Relaxed surfaces of PdO2 (Pnnm)

Miller indices refer to the conventional cell with roughly a = 4.5 Å, b = 4.5 Å, c = 3.1 Å. A slab's termination, or an adsorbate's site, needn't be the most stable one. Unless it was free, the lattice is the bulk crystal's, which may come from another functional.

A (110) slab (20 O and 10 Pd atoms), relaxed in r2SCAN+rVV10 with the first 12 atoms held:
30
Lattice="3.086 0 0 0 6.3426 0 0 0 29.2585" pbc="T T F"
O 1.543 1.997 11.937
Pd 1.543 0.039 12.271
Pd 0 3.21 12.271
O 1.543 4.424 12.605
O 0 0.378 13.483
O 0 2.885 14.23
O 1.543 5.182 15.108
Pd 0 0.052 15.442
Pd 1.543 3.223 15.442
O 1.543 1.265 15.776
O 0 3.562 16.654
O 0 6.069 17.401
O 0 1.338 7.403
O 0 2.633 7.79
O 1.543 5.235 8.585
Pd 0 0.141 9.093
Pd 1.543 3.168 9.079
O 1.543 1.277 9.606
O 0 3.596 10.288
O 0 5.974 11.073
O 1.543 2.014 18.297
Pd 1.543 0.054 18.608
Pd 0 3.234 18.63
O 1.543 4.45 19.005
O 0 0.239 19.847
O 0 2.884 20.603
Pd 1.543 3.194 21.764
Pd 0 0.054 21.868
O 1.543 5.125 22.053
O 1.543 1.282 22.231

A (110) slab (20 O and 10 Pd atoms), relaxed in r2SCAN+rVV10:
30
Lattice="3.086 0 0 0 6.3426 0 0 0 29.3889" pbc="T T F"
O 0 0.103 7.084
O 1.543 2.142 7.974
O 1.543 4.553 8.202
Pd 1.543 0.183 8.305
Pd 0 3.333 8.371
O 0 0.394 9.55
O 0 2.971 10.305
O 1.543 5.175 11.127
Pd 0 0.059 11.497
Pd 1.543 3.234 11.536
O 1.543 1.268 11.849
O 0 3.543 12.746
O 0 6.053 13.469
O 1.543 1.997 14.361
Pd 1.543 0.039 14.694
Pd 0 3.21 14.694
O 1.543 4.424 15.028
O 0 0.368 15.919
O 0 2.878 16.643
O 1.543 5.153 17.54
Pd 0 0.02 17.892
Pd 1.543 3.187 17.853
O 1.543 1.245 18.262
O 0 3.45 19.083
O 0 6.027 19.839
Pd 0 3.088 21.018
Pd 1.543 6.238 21.083
O 1.543 1.867 21.187
O 1.543 4.279 21.415
O 0 6.318 22.305

A (120) slab (48 O and 24 Pd atoms), relaxed in r2SCAN+rVV10:
72
Lattice="3.086 0 0 0 20.0819 0 0 0 26.2994" pbc="T T F"
O 1.543 18.8 7.274
Pd 1.543 0.688 7.51
O 1.543 9.196 7.734
O 0 4.486 7.982
Pd 0 17.718 7.997
O 0 1.776 8.065
O 1.543 6.803 8.118
Pd 0 8.065 8.143
O 1.543 16.468 8.094
O 0 12.621 8.336
O 0 13.974 8.268
Pd 1.543 5.058 9.071
Pd 1.543 14.893 9.3
O 0 18.663 9.811
Pd 0 2.058 10.046
O 1.543 3.31 10.011
O 1.543 0.769 10.086
O 0 5.774 10.126
O 0 8.434 10.067
O 1.543 10.861 10.15
O 0 15.796 10.24
Pd 0 12.142 10.31
O 1.543 13.361 10.484
Pd 1.543 19.08 11.037
Pd 1.543 9.115 11.133
O 0 2.313 11.998
O 1.543 7.347 12.045
O 1.543 17.367 12.021
O 1.543 4.83 12.093
Pd 0 6.09 12.084
O 0 19.735 12.121
O 0 9.751 12.221
Pd 0 16.119 12.221
O 0 12.262 12.32
O 1.543 14.878 12.408
Pd 1.543 3.066 13.002
Pd 1.543 13.059 13.298
O 1.543 1.247 13.891
O 0 3.863 13.979
Pd 0 0.006 14.078
O 0 6.374 14.078
Pd 0 10.035 14.215
O 1.543 11.294 14.206
O 0 16.471 14.179
O 1.543 8.778 14.254
O 0 13.812 14.301
O 1.543 18.84 14.279
Pd 1.543 7.01 15.167
Pd 1.543 17.127 15.262
O 1.543 2.763 15.815
Pd 0 3.983 15.989
O 0 0.328 16.059
O 1.543 5.263 16.15
O 0 7.691 16.232
O 0 10.351 16.173
O 1.543 15.356 16.213
O 1.543 12.814 16.289
Pd 0 14.067 16.253
O 0 17.543 16.489
Pd 1.543 1.232 16.999
Pd 1.543 11.067 17.228
O 0 2.151 18.032
O 0 3.504 17.964
Pd 0 8.06 18.157
O 1.543 9.322 18.182
O 0 14.349 18.235
O 1.543 19.738 18.205
O 0 11.639 18.318
Pd 0 18.489 18.303
O 1.543 6.929 18.565
Pd 1.543 15.437 18.79
O 1.543 17.407 19.026

A (120) slab (48 O and 24 Pd atoms), relaxed in r2SCAN+rVV10:
72
Lattice="3.086 0 0 0 20.0819 0 0 0 26.2994" pbc="T T F"
O 1.543 18.754 7.234
Pd 1.543 0.608 7.583
O 1.543 9.216 7.723
O 0 4.513 7.974
Pd 0 17.685 7.977
O 0 1.766 8.068
O 1.543 6.825 8.115
Pd 0 8.088 8.139
O 1.543 16.437 8.085
O 0 12.606 8.342
O 0 13.959 8.274
Pd 1.543 5.077 9.063
Pd 1.543 14.879 9.304
O 0 18.658 9.803
Pd 0 2.07 10.039
O 1.543 3.322 9.996
O 1.543 0.776 10.083
O 0 5.78 10.125
O 0 8.442 10.067
O 1.543 10.855 10.151
O 0 15.788 10.241
Pd 0 12.134 10.316
O 1.543 13.352 10.493
Pd 1.543 19.079 11.032
Pd 1.543 9.113 11.138
O 0 2.321 11.994
O 1.543 7.347 12.048
O 1.543 17.365 12.017
O 1.543 4.831 12.089
Pd 0 6.09 12.084
O 0 19.735 12.118
O 0 9.748 12.224
Pd 0 16.118 12.222
O 0 12.258 12.325
O 1.543 14.876 12.412
Pd 1.543 3.069 12.999
Pd 1.543 13.056 13.301
O 1.543 1.249 13.887
O 0 3.867 13.974
Pd 0 0.007 14.077
O 0 6.377 14.075
Pd 0 10.035 14.216
O 1.543 11.293 14.21
O 0 16.472 14.181
O 1.543 8.778 14.252
O 0 13.804 14.306
O 1.543 18.841 14.282
Pd 1.543 7.012 15.162
Pd 1.543 17.128 15.267
O 1.543 2.773 15.806
Pd 0 3.991 15.984
O 0 0.337 16.059
O 1.543 5.27 16.148
O 0 7.683 16.233
O 0 10.344 16.174
O 1.543 15.349 16.216
O 1.543 12.803 16.304
Pd 0 14.055 16.261
O 0 17.549 16.496
Pd 1.543 1.246 16.995
Pd 1.543 11.048 17.236
O 0 2.166 18.026
O 0 3.519 17.958
Pd 0 8.037 18.16
O 1.543 9.3 18.185
O 0 14.359 18.231
O 1.543 19.77 18.214
O 0 11.611 18.325
Pd 0 18.522 18.322
O 1.543 6.909 18.577
Pd 1.543 15.517 18.716
O 1.543 17.453 19.065

A (210) slab (24 O and 12 Pd atoms), relaxed in r2SCAN+rVV10 with the first 14 atoms held:
36
Lattice="3.086 0 0 0 10.0162 0 0 0 27.2826" pbc="T T F"
Pd 0 8.033 11.409
O 0 4.962 11.662
O 1.543 9.078 12.11
Pd 1.543 1.025 12.413
O 1.543 2.988 12.716
O 0 7.103 13.165
Pd 0 4.033 13.417
O 0 0.962 13.67
O 1.543 5.078 14.118
Pd 1.543 7.041 14.421
O 1.543 9.004 14.725
O 0 3.103 15.173
Pd 0 0.033 15.425
O 0 6.979 15.678
O 0 8.833 7.332
Pd 1.543 9.009 8.507
O 1.543 0.966 8.553
O 0 5.339 9.184
Pd 0 1.986 9.34
O 1.543 3.209 9.585
O 0 9.097 9.769
Pd 1.543 5.051 10.379
O 1.543 7.033 10.621
O 0 1.359 11.211
O 1.543 1.077 16.175
Pd 1.543 3.051 16.415
O 1.543 5 16.715
O 0 9.119 17.191
Pd 0 6.027 17.422
O 0 3.043 17.693
O 1.543 6.971 18.227
Pd 1.543 8.958 18.452
O 1.543 0.816 19.026
Pd 0 1.997 19.348
O 0 8.694 19.647
O 1.543 3.029 19.979

A (010) slab (12 O and 6 Pd atoms), relaxed in r2SCAN+rVV10:
18
Lattice="3.086 0 0 0 4.4941 0 0 0 26.7083" pbc="T T F"
O 0 1.402 6.891
Pd 1.543 2.218 7.775
O 0 3.353 8.347
O 1.543 1.05 9.352
Pd 0 4.452 9.985
O 1.543 3.36 10.614
O 0 1.112 11.615
Pd 1.543 2.206 12.237
O 0 3.306 12.852
O 1.543 1.059 13.856
Pd 0 4.453 14.471
O 1.543 3.359 15.094
O 0 1.113 16.094
Pd 1.543 2.205 16.723
O 0 3.297 17.356
O 1.543 1.106 18.361
Pd 0 4.465 18.933
O 1.543 3.649 19.818
